Relaxed structures: amorphous SiO2/HfO2 with an oxide layer of 75% Sm and 25% Dy

Each slab has the added oxide between SiO2 below and HfO2 above. Learned potentials melted, quenched and relaxed it. DFT then relaxed only its middle, for up to 12 steps.

A slab (Dy2Hf24O108Si24Sm6), relaxed in r2SCAN:
164
Lattice="10.5 0 0 0 10.5 0 0 0 29" pbc="T T F"
O 7.549 8.555 5.139
O 9.002 6.321 5.32
O 10.416 8.448 5.276
O 5.518 10.246 5.483
O 6.22 2.295 5.67
Si 8.935 7.883 5.68
O 3.552 1.296 5.78
O 8.865 1.651 5.863
O 2.024 6.709 5.933
O 2.268 9.375 5.892
O 0.997 1.225 6.009
O 8.237 4.099 6.13
O 0.493 4.634 6.078
Si 5.123 1.172 6.16
Si 1.264 8.144 6.179
Si 6.49 9.203 6.218
Si 9.44 5.14 6.348
Si 2.34 0.419 6.414
Si 7.66 2.62 6.382
Si 10.136 1.412 6.833
Si 1.809 5.321 6.799
O 3.163 4.462 7.101
O 5.609 8.139 7.073
O 8.773 8.165 7.288
O 7.305 10.165 7.266
O 9.89 0.076 7.712
O 0.75 8.021 7.728
O 5.156 1.197 7.798
O 9.471 5.821 7.826
O 10.246 2.674 7.862
O 2.434 0.303 8.024
O 7.465 2.416 7.986
Si 8.641 9.618 7.99
O 1.423 5.681 8.352
O 5.323 3.706 8.498
Si 4.047 4.688 8.493
O 4.529 6.225 8.505
Si 0.167 6.698 8.525
Si 5.025 7.752 8.549
Si 6.013 2.256 8.695
O 3.753 8.69 8.965
Si 2.929 10.036 9.421
Si 10.177 2.972 9.457
O 6.274 7.87 9.538
O 8.409 9.431 9.572
O 3.14 4.251 9.754
O 0.135 4.488 9.855
O 10.278 7.134 10.001
O 1.138 2.413 10.111
O 8.777 2.836 10.168
O 6.386 1.981 10.261
Si 1.651 3.976 10.286
O 4.015 0.269 10.383
O 1.645 9.694 10.403
Si 7.234 8.751 10.486
O 6.457 9.928 11.239
Si 7.656 2.348 11.271
Si 9.576 7.336 11.439
O 7.973 7.608 11.428
Si 4.839 10.01 11.632
O 1.759 4.774 11.701
O 4.502 8.422 11.663
O 8.638 1.197 11.968
O 10.187 8.706 12.006
Si 1.069 9.603 11.96
O 9.872 5.972 12.331
Sm 3.124 6.964 12.346
O 0.633 0.578 12.54
O 7.249 3.292 12.492
Si 0.445 4.767 12.719
O 10.47 3.187 12.806
Si 9.906 1.577 12.912
O 2.035 8.757 12.908
O 4.552 0.316 12.978
O 1.205 5.276 14.019
O 4.295 6.615 14.082
O 6.674 9.479 14.391
O 9.418 1.495 14.463
Sm 6.488 7.244 14.668
Sm 7.497 3.28 14.795
Sm 4.903 10.421 15.107
O 9.344 4.383 15.176
O 8.605 7.99 15.291
Sm 10.169 6.465 15.446
Dy 0.674 3.275 15.535
Dy 8.393 10.139 15.47
O 6.515 5.09 15.739
O 6.556 1.351 15.804
Sm 3.197 6.681 16.012
O 1.335 8.002 16.028
O 1.487 1.399 16.198
O 5.185 8.228 16.266
O 1.504 5.151 16.439
O 7.664 3.156 17.51
O 4.569 5.946 17.642
O 7.529 10.063 17.575
Hf 6.379 4.858 17.749
O 10.146 10.172 17.666
O 4.97 10.44 17.722
O 5.114 3.126 17.802
O 10.38 3.176 17.77
O 10.08 6.649 17.805
O 7.194 6.812 17.846
Hf 6.407 1.532 17.896
Hf 0.847 8.46 17.891
O 2.309 3.22 18.016
Hf 6.231 8.564 18.016
Hf 1.216 1.369 18.112
O 2.216 9.857 18.343
Hf 1.19 4.918 18.396
O 2.192 6.975 18.449
Hf 8.964 3.172 19.232
O 7.823 4.89 19.332
Hf 8.758 6.715 19.344
Hf 8.94 10.175 19.328
O 7.829 1.418 19.383
Hf 3.801 3.172 19.368
Hf 3.851 6.429 19.432
Hf 3.84 10.359 19.391
O 2.66 1.447 19.628
O 4.834 8.383 19.597
O 7.709 8.518 19.605
O 5.181 1.438 19.809
O 10.331 1.373 19.777
O 2.627 4.871 19.824
O 5.189 4.876 19.843
O 10.271 4.898 19.847
O 10.305 8.436 19.771
O 3.943 3.16 21.482
O 9.196 3.164 21.472
O 3.945 6.657 21.481
O 9.196 6.656 21.471
O 3.948 10.157 21.48
O 9.199 10.156 21.471
O 1.223 3.152 21.674
O 6.47 3.156 21.677
O 1.223 6.652 21.676
O 6.472 6.655 21.677
O 1.226 10.153 21.671
O 6.473 10.155 21.672
Hf 0.113 1.401 21.956
Hf 5.361 1.404 21.965
Hf 0.11 4.902 21.959
Hf 5.358 4.906 21.967
Hf 0.113 8.401 21.956
Hf 5.361 8.405 21.965
Hf 2.694 3.151 23.066
Hf 7.948 3.155 23.059
Hf 2.695 6.651 23.066
Hf 7.949 6.653 23.06
Hf 2.696 10.151 23.063
Hf 7.949 10.153 23.057
O 3.991 1.405 23.437
O 9.243 1.407 23.425
O 3.989 4.906 23.44
O 9.242 4.907 23.433
O 3.991 8.404 23.437
O 9.243 8.404 23.428
O 1.549 1.4 23.487
O 6.804 1.404 23.487
O 1.548 4.9 23.489
O 6.801 4.905 23.49
O 1.549 8.403 23.487
O 6.803 8.406 23.488

A slab (Dy2Hf24O108Si24Sm6), relaxed in r2SCAN:
164
Lattice="10.5 0 0 0 10.5 0 0 0 29" pbc="T T F"
O 6.747 2.186 5.138
O 5.884 4.93 5.052
O 7.482 9.965 5.204
O 4.007 6.961 5.336
O 6.456 7.503 5.35
O 4.28 2.982 5.501
O 2.08 8.963 5.544
O 2.395 1.121 5.62
Si 5.82 3.424 5.708
O 1.711 3.65 5.704
O 1.597 6.34 5.673
Si 5.43 6.338 5.779
Si 7.099 0.85 6.004
Si 2.645 7.499 6.026
Si 7.484 8.54 6.016
Si 2.865 2.581 6.141
O 9.919 5.189 6.123
O 8.898 7.745 6.062
Si 1.023 4.974 6.315
Si 1.762 10.338 6.375
O 0.201 0.15 6.704
O 5.765 0.5 6.904
O 8.332 1.097 7.024
Si 9.241 6.435 6.953
O 6.34 3.605 7.248
O 5.428 6.012 7.394
O 7.943 5.783 7.644
O 2.886 7.628 7.63
O 7.07 8.876 7.564
O 3.097 2.569 7.74
Si 9.657 0.679 7.835
O 2.472 10.2 7.818
O 1.308 4.886 7.917
Si 6.574 5.019 8.031
O 10.321 6.966 8.074
Si 6.027 9.979 8.155
O 10.076 2.051 8.629
Si 3.154 8.936 8.552
O 4.735 9.194 8.682
O 9.482 9.947 8.863
Si 0.64 5.901 9.03
Si 3.134 2.276 9.325
O 6.667 0.173 9.441
O 6.434 4.753 9.6
O 4.335 1.295 9.774
O 1.758 1.617 9.909
O 9.925 5.4 10.002
O 1.81 6.435 10.01
Si 0.187 1.942 10.144
O 3.397 3.706 10.072
O 2.629 9.076 10.056
Si 9.433 9.866 10.479
Si 5.727 0.925 10.557
O 6.561 2.28 10.783
O 4.349 7.098 10.905
O 9.766 0.877 10.961
Si 6.605 3.867 10.95
O 0.095 3.227 11.068
O 8.285 8.951 11.085
O 0.294 9.096 11.054
Si 2.87 6.65 11.253
Si 9.671 4.5 11.374
Si 1.871 9.255 11.449
O 8.077 4.188 11.516
Si 3.691 3.94 11.652
Sm 6.021 8.276 11.803
O 5.527 10.458 11.796
O 5.302 4.184 11.898
O 2.912 5.278 12.152
O 2.133 7.814 12.223
O 2.237 0.047 12.307
Sm 9.677 7.393 12.324
O 3.144 2.66 12.453
O 10.201 5.277 12.63
O 7.534 6.855 12.808
Si 2.595 1.338 13.276
O 5.407 8.065 14.115
O 9.661 8.58 14.066
O 3.858 0.992 14.202
O 1.331 1.719 14.163
Hf 6.96 6.673 14.669
O 5.518 5.324 14.755
Sm 3.825 6.65 15.346
Sm 5.136 10.1 15.284
Sm 4.991 3.064 15.45
O 6.436 1.445 15.503
O 9.221 0.683 15.844
Dy 0.15 2.185 15.809
Hf 9.447 9.204 15.83
O 2.924 4.598 15.889
O 8.073 5.532 15.871
O 7.559 8.403 15.851
O 3.222 8.835 15.93
O 0.32 8.04 16.634
O 3.91 1.729 16.915
O 5.63 6.912 17.188
O 9.115 3.146 17.28
Dy 7.594 1.325 17.351
Hf 1.994 8.61 17.426
O 0.165 5.467 17.512
O 6.024 10.029 17.548
O 0.96 0.034 17.559
O 6.428 3.371 17.558
Hf 2.057 4.803 17.631
Hf 7.97 4.765 17.633
O 1.274 2.843 17.696
O 2.772 6.744 17.797
Hf 7.105 8.222 17.842
O 8.74 9.535 18.029
Hf 2.554 1.232 18.235
O 8.344 6.771 18.445
O 3.276 9.737 18.644
O 3.755 4.297 18.695
O 9.124 1.407 19.243
Hf 5.259 3.122 19.242
Hf 10.243 3.062 19.225
Sm 4.645 6.417 19.168
Hf 10.198 6.373 19.21
Hf 10.235 10.252 19.232
Hf 5.088 10.301 19.316
O 9.034 4.623 19.5
O 0.718 8.316 19.532
O 6.409 1.363 19.606
O 3.909 1.541 19.629
O 6.224 4.826 19.736
O 6.073 8.418 19.67
O 1.098 1.345 19.814
O 1.137 4.849 19.755
O 5.132 3.092 21.39
O 10.381 3.093 21.396
O 5.134 6.593 21.383
O 10.383 6.591 21.385
O 5.136 10.103 21.388
O 10.385 10.105 21.386
O 2.406 3.092 21.59
O 7.657 3.096 21.593
O 2.406 6.589 21.574
O 7.657 6.597 21.581
O 2.41 10.096 21.576
O 7.66 10.099 21.584
Hf 1.29 1.343 21.876
Hf 6.542 1.347 21.878
Hf 1.289 4.84 21.875
Hf 6.542 4.845 21.872
Hf 1.294 8.343 21.863
Hf 6.544 8.347 21.871
Hf 3.877 3.091 22.973
Hf 9.125 3.095 22.979
Hf 3.874 6.59 22.962
Hf 9.126 6.596 22.968
Hf 3.876 10.092 22.967
Hf 9.129 10.097 22.97
O 5.165 1.345 23.347
O 10.418 1.342 23.349
O 5.165 4.844 23.339
O 10.416 4.847 23.346
O 5.165 8.344 23.334
O 10.417 8.347 23.33
O 2.726 1.338 23.402
O 7.978 1.345 23.406
O 2.727 4.846 23.398
O 7.976 4.851 23.401
O 2.727 8.341 23.388
O 7.978 8.346 23.399

A slab (Dy2Hf24O108Si24Sm6), relaxed in r2SCAN:
164
Lattice="10.5 0 0 0 10.5 0 0 0 29" pbc="T T F"
O 0.84 8.941 5.102
O 9.098 7.178 5.344
O 5.346 7.885 5.421
O 3.725 9.862 5.365
O 8.989 4.465 5.606
O 6.382 10.398 5.555
O 1.665 0.791 5.668
O 8.192 1.866 5.761
O 2.261 3.598 5.833
O 4.191 5.452 5.797
O 6.791 5.821 5.821
Si 2.143 9.735 5.806
Si 9.937 8.491 5.881
Si 5.168 9.394 5.988
O 8.937 9.77 5.97
Si 8.383 5.905 6.091
Si 5.375 6.476 6.219
Si 7.77 0.373 6.269
Si 1.586 2.216 6.431
Si 9.028 3.075 6.458
O 0.037 2.566 6.637
Si 2.922 4.879 6.625
O 1.899 6.135 6.864
O 2.336 8.826 7.167
O 10.449 7.977 7.335
Si 1.474 7.513 7.643
O 5.347 9.317 7.617
O 8.534 5.994 7.716
O 2.355 1.893 7.817
O 5.153 6.781 7.816
O 7.542 0.557 7.865
O 8.458 3.424 7.956
O 3.437 4.273 8.056
Si 5.214 8.133 8.732
Si 8.52 4.809 8.826
Si 2.932 2.97 8.87
O 1.277 7.177 9.246
O 6.756 8.268 9.306
O 10.048 5.05 9.38
Si 7.8 0.637 9.479
O 4.071 2.116 9.619
O 1.758 3.467 9.859
O 8.526 9.77 9.915
O 7.493 4.821 10.006
Si 0.044 6.436 10.047
O 4.317 7.93 10.046
O 6.359 0.946 10.24
O 8.742 1.793 10.224
O 9.26 7.343 10.487
Si 7.884 8.335 10.535
Si 5.155 1.912 10.792
Si 1.228 4.022 11.269
O 0.861 5.691 11.313
O 5.41 3.384 11.398
O 6.712 7.271 11.423
Si 5.081 7.574 11.492
Si 9.231 2.092 11.741
O 10.463 3.13 11.732
Sm 6.726 5.014 11.988
O 4.561 6.147 12.077
O 4.622 1.187 12.164
O 7.994 9.116 12.153
O 2.456 4.019 12.297
O 4.721 8.791 12.43
O 9.588 0.715 12.532
O 8.069 2.805 12.686
Si 9.311 9.669 12.932
Sm 2.465 6.367 12.998
O 0.175 8.835 13.09
Dy 5.888 10.276 13.298
Sm 4.136 3.075 13.442
O 6.233 3.842 14.086
Si 7.552 2.919 14.303
O 0.78 5.147 14.258
O 2.737 8.137 14.395
O 8.685 9.626 14.501
O 3.322 5.065 14.665
O 7.052 1.425 14.84
O 6.234 8.64 14.809
O 2.335 2.715 14.911
O 8.29 6.924 14.901
Hf 1.086 9.072 14.935
Si 1.935 4.301 15.042
O 4.56 0.342 15.094
O 8.703 3.508 15.24
Si 7.779 8.393 15.194
O 0.555 0.453 15.348
Sm 9.679 5.535 15.923
Sm 4.264 8.493 15.995
O 0.379 7.72 16.132
Sm 9.088 0.732 16.415
Hf 5.604 1.127 16.609
O 1.336 4.352 16.557
Dy 1.97 1.468 16.718
O 7.883 8.905 16.769
O 2.32 9.549 16.765
O 7.256 1.878 17.474
O 10.464 2.083 17.486
O 4.36 2.301 17.542
O 5.38 7 17.52
O 2.723 6.626 17.712
O 5.34 9.956 17.704
O 10.287 9.681 17.95
O 8.055 6.022 18.04
Hf 1.279 8.2 18
O 0.168 6.201 18.169
Hf 7.159 7.725 18.224
Hf 1.811 4.914 18.382
O 2.06 2.866 18.697
Hf 4.259 6.718 19.12
O 3.271 8.463 19.203
Hf 0.044 2.47 19.396
Hf 7.343 2.534 19.361
O 8.86 3.884 19.403
O 3.562 4.831 19.414
O 8.828 1.101 19.55
Hf 4.014 2.756 19.555
Hf 9.356 5.918 19.625
O 8.575 7.961 19.646
Hf 4.597 9.92 19.623
O 3.398 0.877 19.677
O 5.913 3.876 19.843
Hf 9.671 9.75 19.797
O 5.826 7.961 19.903
O 6.002 1.023 19.996
O 0.621 4.516 20.015
O 0.643 8.113 19.967
O 0.725 0.732 20.076
O 2.365 2.652 21.615
O 7.613 2.663 21.607
O 7.617 6.149 21.606
O 2.367 6.158 21.613
O 2.363 9.654 21.614
O 7.611 9.651 21.606
O 5.087 2.656 21.801
O 10.339 2.657 21.801
O 5.09 6.155 21.799
O 10.342 6.157 21.806
O 5.086 9.656 21.802
O 10.337 9.656 21.8
Hf 0.956 0.906 22.097
Hf 6.203 0.906 22.09
Hf 0.959 4.406 22.097
Hf 6.21 4.406 22.092
Hf 0.958 7.907 22.099
Hf 6.206 7.906 22.089
Hf 3.625 2.654 23.197
Hf 8.872 2.655 23.19
Hf 3.627 6.154 23.195
Hf 8.871 6.153 23.193
Hf 3.621 9.654 23.198
Hf 8.87 9.654 23.19
O 2.33 0.904 23.569
O 4.773 0.906 23.622
O 7.58 0.907 23.555
O 10.02 0.905 23.619
O 2.336 4.407 23.567
O 4.777 4.405 23.619
O 7.583 4.408 23.568
O 10.024 4.404 23.621
O 2.333 7.907 23.57
O 4.775 7.904 23.618
O 7.581 7.903 23.558
O 10.022 7.907 23.622

A slab (Dy2Hf24O108Si24Sm6), relaxed in r2SCAN:
164
Lattice="10.5 0 0 0 10.5 0 0 0 29" pbc="T T F"
O 9.739 0.756 5.116
O 1.187 9.284 5.246
O 9.006 8.667 5.444
O 8.738 3.546 5.543
O 8.251 6.157 5.527
Si 10.173 9.781 5.702
O 3.973 8.956 5.845
O 2.245 6.961 5.903
O 6.047 0.08 5.961
Si 9.345 2.083 6.027
O 5.645 2.652 6.052
O 3.972 4.904 6.052
O 6.487 8.022 6.114
Si 2.411 8.58 6.117
Si 8.047 7.609 6.241
Si 8.325 4.835 6.464
Si 5.438 9.182 6.52
O 3.032 2.526 6.57
O 0.265 2.458 6.693
Si 4.377 3.445 6.684
Si 6.451 1.424 6.764
Si 2.793 5.747 6.831
O 8.058 1.578 6.887
Si 1.647 2.975 7.325
O 1.712 4.614 7.303
O 6.914 4.845 7.311
O 10.213 9.863 7.323
O 9.506 5.06 7.577
O 2.159 9.079 7.653
O 8.411 7.379 7.85
O 3.34 6.514 8.143
O 4.755 3.789 8.244
O 0.404 7.352 8.246
O 5.422 9.258 8.163
O 5.941 1.275 8.297
Si 0.667 8.96 8.267
Si 9.608 6.411 8.475
Si 6.05 4.673 8.692
O 1.731 2.239 8.754
Si 5.903 10.426 9.151
O 5.564 6.055 9.376
Si 4.066 6.661 9.625
O 6.961 3.812 9.706
O 0.046 9.354 9.721
O 7.192 9.996 9.988
O 9.491 6.056 10.061
O 2.33 10.088 10.137
O 4.734 0.293 10.204
O 4.171 8.197 10.159
Si 1.462 2.49 10.357
O 0.477 3.808 10.455
Si 3.724 9.627 10.743
Si 0.875 10.175 10.833
O 0.548 1.238 10.973
O 3.409 5.97 10.955
O 7.91 1.71 11.076
O 2.834 2.583 11.134
Si 9.989 4.864 11.145
Si 7.395 3.231 11.154
Si 7.622 0.139 11.458
O 8.601 4.189 11.677
O 8.848 9.78 11.977
O 0.945 9.146 12.101
Sm 4.521 1.758 12.228
O 6.191 3.358 12.22
O 3.784 9.885 12.314
O 0.055 5.731 12.354
Dy 9.509 7.777 12.363
O 6.37 0.071 12.485
Si 3.678 6.212 12.584
O 5.21 6.638 12.933
O 2.842 7.538 13.162
O 3.165 4.889 13.351
Si 1.644 8.589 13.503
Dy 5.388 8.891 13.609
O 8.225 6.963 13.876
Sm 6.789 4.911 13.991
O 3.297 1.834 14.122
O 0.383 7.794 14.106
O 2.005 9.879 14.358
Sm 0.096 5.463 14.725
O 1.053 3.359 14.822
O 8.743 4.12 14.828
Si 3.044 0.466 14.988
Hf 3.037 3.801 15.007
O 4.471 10.241 15.141
O 5.079 3.948 15.239
O 6.591 8.914 15.337
Sm 9.79 2.397 15.849
Hf 7.884 7.516 15.816
O 6.572 6.132 15.93
O 2.203 5.395 16.038
O 8.717 0.507 16.22
O 2.38 0.912 16.361
O 9.451 6.354 16.607
Sm 5.622 9.951 17.237
Sm 5.62 4.656 17.384
O 3.494 3.498 17.584
O 7.765 3.501 17.673
O 7.787 8.669 17.663
O 3.497 8.926 17.699
O 0.235 1.364 17.765
O 0.269 4.102 17.844
O 0.354 9.3 17.923
Hf 2.224 5.072 17.998
Hf 9.067 10.499 18.047
Hf 2.111 0.024 18.12
Hf 8.953 5.154 18.167
O 4.079 6.033 18.407
O 4.143 0.838 18.466
O 7.041 0.763 18.462
O 7.085 5.991 18.617
O 1.746 6.729 19.022
Hf 3.674 7.785 19.274
Hf 7.463 2.445 19.398
Hf 3.714 2.494 19.376
Hf 0.305 2.597 19.379
Hf 7.488 7.737 19.426
O 9.362 6.641 19.459
Hf 0.312 8.029 19.452
O 1.957 1.383 19.627
O 5.591 8.583 19.597
O 9.177 1.369 19.661
O 5.584 3.396 19.674
O 2.091 3.917 19.841
O 9.075 3.898 19.909
O 2.107 9.129 19.918
O 9.031 9.145 19.915
O 0.315 2.658 21.535
O 3.84 2.659 21.538
O 7.328 2.656 21.541
O 0.33 7.908 21.533
O 3.85 7.91 21.531
O 7.34 7.907 21.536
O 0.332 5.184 21.733
O 3.838 5.185 21.734
O 7.334 5.186 21.739
O 0.331 10.436 21.726
O 3.835 10.437 21.724
O 7.334 10.437 21.733
Hf 2.083 4.077 22.018
Hf 5.585 4.072 22.027
Hf 9.08 4.071 22.024
Hf 2.084 9.327 22.011
Hf 5.586 9.323 22.015
Hf 9.082 9.322 22.017
Hf 0.327 1.409 23.118
Hf 3.832 1.408 23.119
Hf 7.33 1.409 23.126
Hf 0.336 6.661 23.119
Hf 3.841 6.663 23.119
Hf 7.338 6.663 23.125
O 2.081 0.268 23.536
O 5.577 0.263 23.542
O 9.082 0.263 23.544
O 2.074 2.708 23.485
O 5.58 2.705 23.503
O 9.073 2.706 23.502
O 2.087 5.521 23.542
O 9.089 5.515 23.548
O 2.091 7.961 23.482
O 5.591 7.959 23.494
O 9.086 7.958 23.496
O 5.585 5.517 23.55

A slab (Dy2Hf24O108Si24Sm6), relaxed in r2SCAN:
164
Lattice="10.5 0 0 0 10.5 0 0 0 29" pbc="T T F"
O 0.157 7.94 5.143
O 8.508 2.124 5.176
O 2.84 7.321 5.226
O 8 7.351 5.187
O 0.565 1.267 5.33
O 2.162 9.77 5.34
O 5.884 2.443 5.415
O 5.411 6.386 5.391
O 3.276 1.653 5.547
O 7.429 4.682 5.544
O 9.048 9.944 5.542
Si 1.643 8.293 5.723
Si 9.534 1 5.809
Si 7.337 3.072 5.849
Si 9.2 8.319 5.793
Si 6.974 6.236 5.862
Si 1.981 0.748 5.956
Si 3.934 6.487 6.085
O 3.195 5.057 6.31
Si 4.66 1.943 6.365
O 4.979 0.571 7.181
O 1.437 8.235 7.32
O 9.583 1.3 7.412
O 9.196 7.953 7.396
O 7.467 2.858 7.457
O 4.41 3.12 7.454
O 7.012 6.582 7.464
O 4.149 7.168 7.527
O 1.915 0.639 7.601
Si 3.121 4.091 7.598
O 1.792 3.168 7.73
O 7.395 0.229 8.027
Si 8.22 1.629 8.216
Si 5.835 0.018 8.434
Si 8.152 7.243 8.424
Si 1.863 1.843 8.693
Si 1.361 7.569 8.814
O 3.28 5.019 8.903
O 0.893 5.964 8.987
Si 3.929 6.528 9.019
O 8.847 6.028 9.233
O 5.471 9.264 9.313
O 5.715 1.376 9.394
O 2.817 7.582 9.587
O 0.669 1.827 9.745
O 3.153 1.952 9.678
O 8.566 2.06 9.714
O 7.612 8.108 9.651
O 0.156 8.033 9.839
O 5.18 6.123 9.957
Si 10.181 6.417 10.055
Si 4.604 1.912 10.397
Si 6.528 8.862 10.573
Si 9.858 1.942 10.694
O 4.91 3.412 11.04
Si 5.17 5.093 11.258
O 7.41 9.969 11.344
O 9.754 0.602 11.574
O 4.638 0.868 11.634
O 9.969 3.253 11.604
O 10.143 5.847 11.552
O 5.502 8.305 11.648
Sm 1.529 4.399 11.838
O 6.585 5.223 11.951
O 3.783 5.487 12.078
Si 8.389 0.238 12.405
O 7.651 1.66 12.759
Hf 4.278 9.493 12.757
Sm 8.46 4.56 12.855
O 1.702 2.762 13.278
O 3.267 7.902 13.298
O 2.878 0.273 13.414
Dy 5.639 1.922 13.378
Si 3.236 6.297 13.529
O 1.758 5.653 13.607
O 8.904 9.885 13.705
O 5.623 10.185 14.012
Si 2.456 1.68 14.158
O 6.568 3.895 14.324
O 4.232 5.845 14.673
O 3.834 2.403 14.779
O 8.9 2.91 14.789
O 8.827 5.8 14.777
Dy 9.787 0.832 15.384
O 1.542 1.131 15.437
Si 7.399 3.051 15.441
Sm 8.989 8.073 15.359
O 6.462 1.712 15.577
O 6.744 7.99 15.552
Sm 6.011 5.817 15.791
Hf 6.276 9.869 15.987
Sm 9.972 4.404 16.236
O 8.196 10.123 16.302
O 4.297 0.151 16.414
O 2.585 8.03 16.361
Hf 2.312 9.925 16.474
Hf 4.537 2.191 16.739
O 0.258 9.732 16.727
O 7.567 3.958 16.788
O 9.895 2.2 17.062
O 4.905 4.131 17.239
O 4.995 7.006 17.537
O 9.391 7.559 17.496
O 2.977 2.175 18.048
O 6.089 1.932 18.12
O 6.222 9.496 18.115
Hf 3.197 7.531 18.202
O 10.055 4.407 18.375
O 2.746 9.619 18.393
O 2.329 5.772 18.488
Hf 9.872 9.436 18.656
Hf 6.419 3.937 18.783
O 7.167 5.818 18.815
Hf 9.842 2.283 18.99
Hf 6.281 7.624 19.006
O 8.537 0.542 19.122
Hf 2.833 4.01 19.11
O 0.608 0.57 19.152
Sm 9.598 6.308 19.341
Hf 6.483 0.479 19.42
Hf 2.653 0.692 19.608
O 0.658 8.187 19.618
O 8.007 3.074 19.715
O 8.124 8.31 19.728
O 1.232 2.987 19.787
O 4.638 3.63 19.789
O 4.501 8.004 19.796
O 4.562 0.75 19.926
O 2.792 4.532 21.361
O 6.29 4.539 21.359
O 9.791 4.533 21.356
O 2.793 9.781 21.36
O 6.291 9.788 21.357
O 9.788 9.784 21.357
O 9.791 7.256 21.548
O 2.79 2.003 21.553
O 6.29 2.011 21.551
O 9.791 2.006 21.553
O 2.79 7.253 21.554
O 6.29 7.261 21.557
Hf 1.042 3.12 21.842
Hf 4.54 3.124 21.842
Hf 8.041 3.125 21.84
Hf 1.041 8.37 21.839
Hf 4.539 8.373 21.844
Hf 8.041 8.375 21.84
Hf 2.79 0.534 22.944
Hf 6.29 0.538 22.941
Hf 9.789 0.535 22.942
Hf 2.79 5.784 22.946
Hf 6.29 5.787 22.945
Hf 9.79 5.786 22.94
O 1.04 4.49 23.314
O 4.541 4.492 23.317
O 8.041 4.492 23.314
O 1.039 9.74 23.311
O 4.542 9.742 23.317
O 8.04 9.742 23.315
O 1.04 1.682 23.372
O 4.54 1.683 23.368
O 8.039 1.685 23.366
O 1.037 6.933 23.368
O 4.538 6.933 23.372
O 8.043 6.935 23.367

A slab (Dy2Hf24O108Si24Sm6), relaxed in r2SCAN:
164
Lattice="10.5 0 0 0 10.5 0 0 0 30" pbc="T T F"
O 2.934 7.616 5.381
O 2.021 5.082 5.535
O 2.283 10.496 5.749
O 10.009 3.853 5.9
O 4.697 5.555 5.939
Si 3.159 6.142 6.065
O 1.854 2.555 6.155
O 7.084 4.106 6.156
Si 1.091 3.98 6.333
Si 2.674 8.983 6.263
O 6.705 0.15 6.514
Si 2.622 1.268 6.733
O 4.266 1.364 6.721
Si 8.585 3.684 6.746
O 9.384 10.019 6.71
Si 6.032 5.204 6.829
O 4.204 9.258 6.84
Si 5.177 0.056 7.12
O 8.49 2.088 7.09
O 6.965 6.523 7.083
O 1.292 8.655 7.095
Si 8.154 0.487 7.241
O 9.471 7.399 7.313
Si 10.236 8.835 7.506
O 2.877 6.383 7.652
O 1.141 4.42 7.899
O 8.774 4.814 7.927
Si 8.352 6.4 7.945
O 2.164 1.002 8.293
O 5.543 4.683 8.303
Si 2.068 5.465 8.716
O 5.476 10.496 8.683
O 8.065 0.122 8.819
O 10.206 9.215 9.086
O 4.063 2.724 9.223
Si 4.636 4.218 9.542
O 8.206 6.657 9.498
Si 2.76 1.813 9.6
O 0.988 6.316 9.559
O 3.222 5.003 9.73
Si 9.026 9.927 9.966
Si 4.866 10.32 10.204
O 1.608 2.687 10.351
O 4.257 8.815 10.441
O 3.435 0.684 10.558
O 5.539 4.424 10.836
O 8.177 8.794 10.832
Si 8.359 7.2 10.991
O 9.544 0.419 11.086
Si 0.906 6.496 11.144
O 5.83 0.419 11.347
O 9.902 6.957 11.604
O 1.801 7.818 11.568
O 7.903 3.773 11.735
Si 3.496 8.147 11.737
Si 1.642 3.414 11.829
O 7.268 6.379 11.835
Si 6.728 4.832 11.889
O 1.325 5.075 11.868
O 4.075 6.723 12.053
Sm 7.951 1.625 12.151
O 3.098 3.229 12.441
O 0.557 2.7 12.783
O 3.532 9.263 12.941
Sm 4.226 1.137 13.018
O 5.964 4.71 13.346
O 6.215 2.035 13.528
Sm 0.343 8.748 13.467
Sm 3.508 5.4 13.701
O 0.892 0.317 14.058
Si 0.172 1.776 14.091
O 9.05 1.848 14.149
O 8.75 8.472 14.074
Si 5.931 3.391 14.361
O 2.009 7.563 14.466
O 4.342 3.276 14.644
O 4.778 6.971 14.864
O 4.529 0.099 15.021
Hf 3.753 8.731 15.034
O 0.625 2.427 15.529
O 2.04 5.194 15.544
O 6.909 3.622 15.579
Si 8.651 8.668 15.675
O 10.281 8.529 16.094
O 7.928 9.996 16.166
Sm 2.796 3.179 16.277
Sm 9.124 3.442 16.278
Hf 1.372 6.829 16.407
O 9.985 5.764 16.487
O 7.847 7.393 16.496
O 2.378 8.988 16.533
Hf 5.572 6.673 16.69
Dy 5.967 0.284 16.781
O 5.106 8.683 16.803
Dy 0.799 0.026 17.005
O 4.735 4.816 16.964
O 4.939 2.233 17.345
O 3.481 6.893 17.339
O 7.648 5.112 17.427
Si 8.752 6.306 17.425
O 2.382 1.344 17.459
O 7.607 2.114 17.547
Hf 6.209 3.699 17.954
Hf 3.451 8.843 18.376
O 10.078 3.285 18.486
O 2.401 3.755 18.45
O 1.431 6.553 18.486
O 4.518 0.002 18.59
O 9.928 0.426 18.632
O 5.562 6.35 18.74
Hf 3.471 5.46 18.883
O 9.191 6.789 18.863
Hf 3.694 1.83 18.963
O 1.812 9.749 18.978
Hf 8.67 1.969 19.261
O 4.712 3.785 19.469
O 7.238 3.484 19.853
O 6.419 9.188 19.925
Hf 0.902 3.486 20.098
Hf 0.321 6.709 20.153
O 3.721 7.853 20.172
Hf 0.461 10.415 20.338
O 2.164 1.753 20.412
Hf 5.88 7.4 20.379
O 10.425 8.555 20.405
O 2.263 5.144 20.512
O 7.795 0.774 20.563
O 4.806 1.587 20.762
O 10.12 1.893 20.828
O 9.995 4.949 20.807
Hf 6.035 0.058 21.395
Hf 5.787 3.529 21.402
O 5.005 5.629 21.491
O 7.413 6.895 21.737
O 5.369 8.363 22.09
O 1.842 10.172 22.089
O 1.477 3.527 22.214
O 1.696 6.787 22.229
O 9.853 10.147 22.212
Hf 3.053 1.535 22.351
O 6.764 2.151 22.408
Hf 8.659 1.393 22.503
O 4.102 3.354 22.504
Hf 2.996 5.148 22.528
Hf 8.692 5.215 22.469
O 9.739 7.005 22.467
Hf 3.284 8.572 22.538
O 9.348 3.311 22.708
O 4.28 10.496 22.776
Hf 8.355 8.515 22.874
O 7.352 10.309 22.872
O 6.783 4.728 23.248
Hf 5.91 6.592 23.327
O 3.914 6.739 23.589
Hf 0.66 10.245 23.802
Hf 0.484 3.36 23.908
Hf 0.599 6.898 23.927
O 1.872 1.577 24.014
O 9.868 1.395 24.196
O 1.865 5.003 24.237
O 9.889 5.186 24.249
O 1.953 8.623 24.168
O 7.185 7.718 24.279
O 9.926 8.655 24.352
